Relaxed structures from a DFT study of O2 adsorbed on bare bixbyite Y2O3(111)

They can include metastable forms and reference structures, such as a clean host or a free molecule. Learned potentials proposed many of the starting structures, and made any amorphous part.

A slab (O74Y48, net moment 2 μB), relaxed in r2SCAN+rVV10 with the first 40 atoms held:
122
Lattice="14.9658 0 0 -7.4829 12.9608 0 0 0 25" pbc="T T F"
O -0.028 6.558 5
O -1.793 9.699 5
O 1.81 9.658 5.001
O 3.585 6.307 5.317
O -3.818 6.697 5.316
O 0.222 12.912 5.317
O 9.199 3.11 5.449
O 7.665 6.412 5.45
O 10.955 0.029 5.457
O 5.573 3.434 5.451
O 2.027 3.454 5.459
O 9.457 9.473 5.458
Y 7.277 2.026 5.811
Y 9.565 5.29 5.811
Y 5.596 5.64 5.811
Y -0.003 8.639 5.75
Y -1.866 5.791 5.893
Y 3.393 8.45 5.894
Y -1.538 11.675 5.894
Y 11.103 2.109 6.04
Y 3.754 2.286 6.041
Y 1.62 5.535 6.039
Y 7.582 8.562 6.041
Y -3.504 8.785 6.039
Y 1.873 11.597 6.039
Y 0.318 2.337 6.259
Y -5.621 11.512 6.259
Y 5.294 12.068 6.259
O 1.976 0.774 6.368
O 13.301 1.325 6.368
O 7.161 10.857 6.368
O 5.379 0.816 6.641
O 11.563 4.25 6.64
O 5.496 7.889 6.642
O -0.355 4.382 6.806
O 3.86 10.463 6.805
O -3.515 11.072 6.805
O -1.696 7.598 7.076
O 1.743 7.694 7.076
O -0.058 10.624 7.076
O 7.553 2.281 7.978
O 5.679 5.274 7.979
O 9.207 5.4 7.978
O 10.995 1.897 8.213
O 3.625 2.485 8.213
O 7.818 8.575 8.214
O 0.289 2.11 8.438
O 2.008 5.127 8.357
O -4.048 8.654 8.358
O -5.804 11.65 8.438
O 2.03 12.132 8.359
O 5.503 12.156 8.44
Y 2.134 0.875 8.83
Y 5.578 1.341 8.808
Y 13.133 1.412 8.832
Y 11.011 4.162 8.81
Y 5.852 7.457 8.81
Y 7.171 10.67 8.837
Y -0.003 4.319 9.016
Y 7.48 4.319 9.016
Y -3.741 10.797 9.017
Y 3.735 10.798 9.018
Y 9.108 1.179 9.224
Y 3.948 4.478 9.225
Y 1.826 7.226 9.2
Y 9.384 7.298 9.223
Y -2.14 7.762 9.205
Y 0.298 10.926 9.205
O -0.291 6.523 9.591
O 1.969 9.442 9.599
O -1.692 9.95 9.605
O -2.013 3.508 9.677
O 5.445 9.465 9.68
O -3.441 12.948 9.674
O 7.14 0.063 9.822
O 11.331 6.151 9.824
O 3.965 6.741 9.821
O 5.753 3.237 10.055
O 9.28 3.363 10.054
O 7.407 6.354 10.055
O 13.218 0.942 10.961
O 1.685 1.034 10.959
O 7.537 10.978 10.967
O 0.347 4.253 11.228
O -3.984 10.539 11.223
O 3.615 11.135 11.231
O 9.462 0.747 11.393
O 3.395 4.388 11.394
O 9.581 7.824 11.389
O -1.972 7.852 11.634
O 1.66 7.312 11.667
O 0.306 10.736 11.679
Y -0.322 6.3 11.772
Y 2.177 9.53 11.779
Y -1.886 10.078 11.802
Y 7.378 0.073 11.994
Y -1.629 3.107 11.995
Y 11.21 6.361 11.999
Y 3.857 6.53 11.994
Y 5.601 10 11.996
Y -3.978 12.822 11.977
Y 11.561 0.188 12.14
Y 1.858 2.846 12.139
Y 9.021 9.907 12.145
Y 9.363 3 12.222
Y 5.396 3.349 12.222
Y 7.683 6.607 12.222
Y 14.951 0.003 12.279
O 7.294 2.225 12.584
O -2.033 5.186 12.578
O 9.389 5.206 12.581
O 5.761 5.526 12.584
O 4.002 8.61 12.578
O -1.986 12.134 12.572
O 3.81 1.941 12.71
O 11.373 2.331 12.715
O 7.251 8.683 12.711
O 0.019 2.078 13.033
O -5.694 11.908 13.039
O 5.664 11.943 13.035
O -3.268 9.36 14.076
O -4.42 9.663 14.366

A slab (O74Y48, net moment 2 μB), relaxed in r2SCAN+rVV10 with the first 40 atoms held:
122
Lattice="14.9658 0 0 -7.4829 12.9608 0 0 0 25" pbc="T T F"
O -0.028 6.558 5
O -1.793 9.699 5
O 1.81 9.658 5.001
O 3.585 6.307 5.317
O -3.818 6.697 5.316
O 0.222 12.912 5.317
O 9.199 3.11 5.449
O 7.665 6.412 5.45
O 10.955 0.029 5.457
O 5.573 3.434 5.451
O 2.027 3.454 5.459
O 9.457 9.473 5.458
Y 7.277 2.026 5.811
Y 9.565 5.29 5.811
Y 5.596 5.64 5.811
Y -0.003 8.639 5.75
Y -1.866 5.791 5.893
Y 3.393 8.45 5.894
Y -1.538 11.675 5.894
Y 11.103 2.109 6.04
Y 3.754 2.286 6.041
Y 1.62 5.535 6.039
Y 7.582 8.562 6.041
Y -3.504 8.785 6.039
Y 1.873 11.597 6.039
Y 0.318 2.337 6.259
Y -5.621 11.512 6.259
Y 5.294 12.068 6.259
O 1.976 0.774 6.368
O 13.301 1.325 6.368
O 7.161 10.857 6.368
O 5.379 0.816 6.641
O 11.563 4.25 6.64
O 5.496 7.889 6.642
O -0.355 4.382 6.806
O 3.86 10.463 6.805
O -3.515 11.072 6.805
O -1.696 7.598 7.076
O 1.743 7.694 7.076
O -0.058 10.624 7.076
O 7.553 2.281 7.978
O 5.679 5.274 7.979
O 9.207 5.4 7.978
O 10.995 1.897 8.214
O 3.625 2.485 8.213
O 7.819 8.575 8.215
O 0.289 2.11 8.438
O 2.008 5.127 8.357
O -4.048 8.654 8.358
O -5.804 11.65 8.438
O 2.03 12.132 8.359
O 5.503 12.156 8.44
Y 2.134 0.875 8.83
Y 5.578 1.341 8.808
Y 13.133 1.412 8.832
Y 11.011 4.162 8.81
Y 5.852 7.457 8.81
Y 7.171 10.67 8.837
Y -0.003 4.319 9.016
Y 7.48 4.319 9.016
Y -3.741 10.797 9.017
Y 3.735 10.798 9.018
Y 9.108 1.179 9.224
Y 3.948 4.478 9.225
Y 1.826 7.226 9.2
Y 9.384 7.297 9.223
Y -2.139 7.762 9.205
Y 0.298 10.926 9.206
O -0.291 6.523 9.591
O 1.969 9.442 9.6
O -1.692 9.95 9.605
O -2.013 3.508 9.677
O 5.445 9.465 9.68
O -3.441 12.949 9.674
O 7.14 0.063 9.822
O 11.331 6.151 9.824
O 3.966 6.741 9.821
O 5.753 3.237 10.055
O 9.28 3.363 10.054
O 7.407 6.354 10.055
O 13.218 0.942 10.961
O 1.685 1.034 10.959
O 7.537 10.978 10.967
O 0.348 4.252 11.228
O -3.984 10.54 11.223
O 3.615 11.135 11.231
O 9.462 0.747 11.393
O 3.395 4.388 11.394
O 9.581 7.824 11.389
O -1.972 7.851 11.634
O 1.66 7.312 11.667
O 0.305 10.736 11.679
Y -0.322 6.3 11.772
Y 2.177 9.53 11.779
Y -1.886 10.078 11.802
Y 7.378 0.072 11.994
Y -1.629 3.107 11.995
Y 11.21 6.362 12
Y 3.857 6.53 11.994
Y 5.601 10 11.996
Y -3.977 12.822 11.976
Y 11.561 0.188 12.141
Y 1.857 2.846 12.139
Y 9.021 9.907 12.145
Y 9.363 3 12.222
Y 5.396 3.349 12.222
Y 7.683 6.607 12.222
Y 14.95 0.003 12.278
O 7.294 2.225 12.584
O -2.032 5.186 12.578
O 9.389 5.206 12.581
O 5.761 5.526 12.584
O 4.002 8.61 12.578
O -1.987 12.134 12.572
O 3.81 1.941 12.71
O 11.373 2.331 12.715
O 7.251 8.682 12.711
O 0.019 2.078 13.032
O -5.694 11.908 13.039
O 5.663 11.943 13.035
O -3.277 9.353 14.066
O -4.423 9.674 14.365

A slab (O74Y48, net moment 2 μB), relaxed in r2SCAN+rVV10 with the first 40 atoms held:
122
Lattice="14.9658 0 0 -7.4829 12.9608 0 0 0 25" pbc="T T F"
O -0.028 6.558 5
O -1.793 9.699 5
O 1.81 9.658 5.001
O 3.585 6.307 5.317
O -3.818 6.697 5.316
O 0.222 12.912 5.317
O 9.199 3.11 5.449
O 7.665 6.412 5.45
O 10.955 0.029 5.457
O 5.573 3.434 5.451
O 2.027 3.454 5.459
O 9.457 9.473 5.458
Y 7.277 2.026 5.811
Y 9.565 5.29 5.811
Y 5.596 5.64 5.811
Y -0.003 8.639 5.75
Y -1.866 5.791 5.893
Y 3.393 8.45 5.894
Y -1.538 11.675 5.894
Y 11.103 2.109 6.04
Y 3.754 2.286 6.041
Y 1.62 5.535 6.039
Y 7.582 8.562 6.041
Y -3.504 8.785 6.039
Y 1.873 11.597 6.039
Y 0.318 2.337 6.259
Y -5.621 11.512 6.259
Y 5.294 12.068 6.259
O 1.976 0.774 6.368
O 13.301 1.325 6.368
O 7.161 10.857 6.368
O 5.379 0.816 6.641
O 11.563 4.25 6.64
O 5.496 7.889 6.642
O -0.355 4.382 6.806
O 3.86 10.463 6.805
O -3.515 11.072 6.805
O -1.696 7.598 7.076
O 1.743 7.694 7.076
O -0.058 10.624 7.076
O 7.553 2.279 7.978
O 5.677 5.273 7.978
O 9.207 5.397 7.976
O 10.995 1.899 8.214
O 3.625 2.483 8.214
O 7.816 8.575 8.213
O 0.29 2.11 8.438
O 2.008 5.127 8.357
O -4.048 8.655 8.356
O -5.804 11.649 8.44
O 2.033 12.135 8.358
O 5.504 12.156 8.44
Y 2.135 0.875 8.834
Y 5.577 1.338 8.809
Y 13.133 1.413 8.834
Y 11.013 4.165 8.813
Y 5.849 7.456 8.809
Y 7.17 10.668 8.836
Y -0.002 4.318 9.017
Y 7.479 4.317 9.014
Y -3.744 10.797 9.018
Y 3.738 10.799 9.018
Y 9.109 1.182 9.225
Y 3.948 4.476 9.225
Y 1.826 7.225 9.2
Y 9.383 7.296 9.218
Y -2.141 7.76 9.203
Y 0.305 10.93 9.202
O -0.292 6.524 9.592
O 1.972 9.442 9.597
O -1.688 9.953 9.598
O -2.011 3.51 9.677
O 5.444 9.464 9.68
O -3.441 12.944 9.678
O 7.141 0.065 9.822
O 11.332 6.157 9.828
O 3.964 6.739 9.821
O 5.752 3.235 10.055
O 9.28 3.365 10.056
O 7.402 6.351 10.051
O 13.214 0.946 10.961
O 1.687 1.037 10.96
O 7.529 10.976 10.966
O 0.347 4.254 11.23
O -3.975 10.526 11.232
O 3.618 11.136 11.231
O 9.463 0.75 11.394
O 3.394 4.387 11.394
O 9.561 7.825 11.371
O -1.965 7.864 11.641
O 1.659 7.313 11.667
O 0.314 10.742 11.67
Y -0.323 6.3 11.772
Y 2.181 9.53 11.777
Y -1.869 10.084 11.781
Y 7.379 0.077 11.995
Y -1.631 3.109 11.995
Y 11.204 6.382 12.015
Y 3.856 6.529 11.994
Y 5.599 10.005 11.996
Y -3.981 12.815 11.992
Y 11.562 0.192 12.141
Y 1.858 2.846 12.14
Y 9.021 9.914 12.143
Y 9.364 3.005 12.223
Y 5.394 3.348 12.222
Y 7.681 6.606 12.216
Y 14.958 0.002 12.284
O 7.295 2.228 12.584
O -2.039 5.192 12.574
O 9.387 5.213 12.585
O 5.76 5.526 12.583
O 4.005 8.609 12.577
O -1.98 12.127 12.577
O 3.811 1.94 12.715
O 11.373 2.333 12.718
O 7.25 8.684 12.72
O 0.018 2.081 13.034
O -5.697 11.903 13.033
O 5.663 11.943 13.037
O -3.908 8.258 14.111
O -4.871 8.938 14.436

A slab (O74Y48, net moment 2 μB), relaxed in r2SCAN+rVV10 with the first 40 atoms held:
122
Lattice="14.9658 0 0 -7.4829 12.9608 0 0 0 25" pbc="T T F"
O -0.028 6.558 5
O -1.793 9.699 5
O 1.81 9.658 5.001
O 3.585 6.307 5.317
O -3.818 6.697 5.316
O 0.222 12.912 5.317
O 9.199 3.11 5.449
O 7.665 6.412 5.45
O 10.955 0.029 5.457
O 5.573 3.434 5.451
O 2.027 3.454 5.459
O 9.457 9.473 5.458
Y 7.277 2.026 5.811
Y 9.565 5.29 5.811
Y 5.596 5.64 5.811
Y -0.003 8.639 5.75
Y -1.866 5.791 5.893
Y 3.393 8.45 5.894
Y -1.538 11.675 5.894
Y 11.103 2.109 6.04
Y 3.754 2.286 6.041
Y 1.62 5.535 6.039
Y 7.582 8.562 6.041
Y -3.504 8.785 6.039
Y 1.873 11.597 6.039
Y 0.318 2.337 6.259
Y -5.621 11.512 6.259
Y 5.294 12.068 6.259
O 1.976 0.774 6.368
O 13.301 1.325 6.368
O 7.161 10.857 6.368
O 5.379 0.816 6.641
O 11.563 4.25 6.64
O 5.496 7.889 6.642
O -0.355 4.382 6.806
O 3.86 10.463 6.805
O -3.515 11.072 6.805
O -1.696 7.598 7.076
O 1.743 7.694 7.076
O -0.058 10.624 7.076
O 7.554 2.28 7.979
O 5.679 5.273 7.979
O 9.207 5.4 7.978
O 10.995 1.897 8.214
O 3.625 2.486 8.214
O 7.818 8.574 8.214
O 0.29 2.111 8.438
O 2.006 5.128 8.358
O -4.048 8.654 8.356
O -5.803 11.651 8.438
O 2.031 12.133 8.36
O 5.504 12.156 8.44
Y 2.135 0.876 8.833
Y 5.577 1.34 8.809
Y 13.134 1.411 8.834
Y 11.012 4.161 8.81
Y 5.851 7.457 8.809
Y 7.172 10.669 8.838
Y -0.003 4.319 9.017
Y 7.48 4.319 9.017
Y -3.743 10.8 9.014
Y 3.738 10.798 9.018
Y 9.108 1.179 9.227
Y 3.948 4.477 9.225
Y 1.826 7.226 9.201
Y 9.383 7.298 9.223
Y -2.142 7.761 9.202
Y 0.303 10.927 9.204
O -0.295 6.525 9.595
O 1.971 9.442 9.599
O -1.689 9.948 9.601
O -2.013 3.509 9.677
O 5.445 9.463 9.679
O -3.44 12.947 9.675
O 7.139 0.062 9.823
O 11.333 6.152 9.824
O 3.964 6.74 9.821
O 5.753 3.237 10.056
O 9.28 3.363 10.057
O 7.406 6.355 10.055
O 13.217 0.943 10.96
O 1.688 1.037 10.959
O 7.537 10.972 10.965
O 0.347 4.254 11.23
O -3.98 10.536 11.216
O 3.617 11.134 11.231
O 9.46 0.746 11.396
O 3.395 4.388 11.394
O 9.579 7.822 11.386
O 1.659 7.312 11.669
O -1.979 7.859 11.657
O 0.308 10.736 11.673
Y -0.323 6.3 11.775
Y 2.181 9.531 11.778
Y -1.881 10.082 11.785
Y 7.375 0.072 11.996
Y -1.628 3.104 11.996
Y 11.205 6.36 11.999
Y 3.857 6.529 11.994
Y 5.606 10 11.998
Y -3.985 12.816 11.99
Y 11.565 0.187 12.141
Y 1.859 2.846 12.14
Y 9.026 9.916 12.149
Y 9.362 2.998 12.224
Y 5.394 3.349 12.223
Y 7.683 6.61 12.222
Y 7.48 12.957 12.285
O 7.292 2.224 12.586
O -2.034 5.185 12.579
O 9.387 5.206 12.587
O 5.761 5.527 12.585
O 4.005 8.609 12.578
O -1.986 12.122 12.585
O 3.811 1.94 12.716
O 11.373 2.33 12.717
O 7.258 8.685 12.723
O 0.021 2.078 13.035
O -5.692 11.9 13.039
O 5.666 11.94 13.037
O -3.877 9.31 14.008
O -3.705 9.586 15.175

A slab (O74Y48, net moment 2 μB), relaxed in r2SCAN+rVV10 with the first 40 atoms held:
122
Lattice="14.9658 0 0 -7.4829 12.9608 0 0 0 25" pbc="T T F"
O -0.03 6.56 5
O -1.79 9.7 5
O 1.81 9.66 5
O 3.58 6.31 5.32
O -3.82 6.7 5.32
O 0.22 12.91 5.32
O 9.2 3.11 5.45
O 5.57 3.43 5.45
O 7.66 6.41 5.45
O 10.96 0.03 5.46
O 2.03 3.45 5.46
O 9.46 9.47 5.46
Y 7.28 2.03 5.81
Y 9.56 5.29 5.81
Y 5.6 5.64 5.81
Y 0 8.64 5.75
Y -1.87 5.79 5.89
Y 3.39 8.45 5.89
Y -1.54 11.68 5.89
Y 11.1 2.11 6.04
Y 3.75 2.29 6.04
Y 1.62 5.54 6.04
Y 7.58 8.56 6.04
Y -3.5 8.78 6.04
Y 1.87 11.6 6.04
Y 0.32 2.34 6.26
Y -5.62 11.51 6.26
Y 5.29 12.07 6.26
O 1.98 0.77 6.37
O 13.3 1.32 6.37
O 7.16 10.86 6.37
O 5.38 0.82 6.64
O 11.56 4.25 6.64
O 5.5 7.89 6.64
O -0.36 4.38 6.81
O 3.86 10.46 6.8
O -3.52 11.07 6.8
O -1.7 7.6 7.08
O 1.74 7.69 7.08
O -0.06 10.62 7.08
O 7.554 2.283 7.976
O 5.679 5.272 7.976
O 9.203 5.4 7.975
O 10.994 1.897 8.213
O 3.624 2.485 8.214
O 7.817 8.573 8.212
O 0.29 2.112 8.44
O 2.005 5.127 8.358
O -4.05 8.655 8.361
O -5.802 11.647 8.441
O 2.032 12.135 8.355
O 5.5 12.157 8.441
Y 2.135 0.874 8.834
Y 5.576 1.34 8.807
Y 13.134 1.412 8.833
Y 11.009 4.159 8.808
Y 5.85 7.456 8.808
Y 7.169 10.669 8.832
Y -0.006 4.322 9.021
Y 7.478 4.319 9.018
Y -3.741 10.797 9.018
Y 3.736 10.796 9.015
Y 9.108 1.18 9.225
Y 3.947 4.477 9.224
Y 1.824 7.225 9.206
Y 9.38 7.298 9.223
Y -2.143 7.76 9.207
Y 0.304 10.929 9.203
O -0.296 6.526 9.6
O 1.972 9.442 9.597
O -1.686 9.949 9.602
O -2.015 3.51 9.679
O 5.443 9.463 9.676
O -3.44 12.944 9.677
O 7.14 0.067 9.819
O 11.326 6.148 9.818
O 3.966 6.738 9.82
O 5.751 3.237 10.056
O 9.279 3.363 10.056
O 7.404 6.355 10.055
O 13.216 0.946 10.96
O 1.689 1.038 10.96
O 7.532 10.974 10.959
O 0.343 4.259 11.238
O -3.972 10.524 11.233
O 3.616 11.134 11.229
O 9.461 0.747 11.394
O 3.394 4.386 11.393
O 9.577 7.82 11.392
O -2 7.854 11.64
O 1.663 7.313 11.653
O 0.316 10.747 11.658
Y -0.324 6.304 11.788
Y 2.181 9.532 11.777
Y -1.865 10.077 11.786
Y 7.374 0.077 11.992
Y -1.628 3.103 11.998
Y 11.2 6.35 11.988
Y 3.855 6.529 11.992
Y 5.602 10.001 11.994
Y -3.984 12.81 11.995
Y 11.565 0.188 12.139
Y 1.86 2.845 12.141
Y 9.014 9.922 12.138
Y 9.361 2.997 12.223
Y 5.392 3.348 12.223
Y 7.679 6.61 12.223
Y 7.479 12.958 12.283
O 7.291 2.225 12.584
O -2.036 5.186 12.586
O 9.381 5.202 12.584
O 5.758 5.526 12.585
O 4.001 8.609 12.579
O -1.98 12.12 12.579
O 3.81 1.939 12.717
O 11.373 2.331 12.717
O 7.253 8.686 12.717
O 0.02 2.078 13.034
O -5.697 11.897 13.033
O 5.664 11.94 13.033
O -0.376 8.818 14.14
O -0.195 7.625 14.283
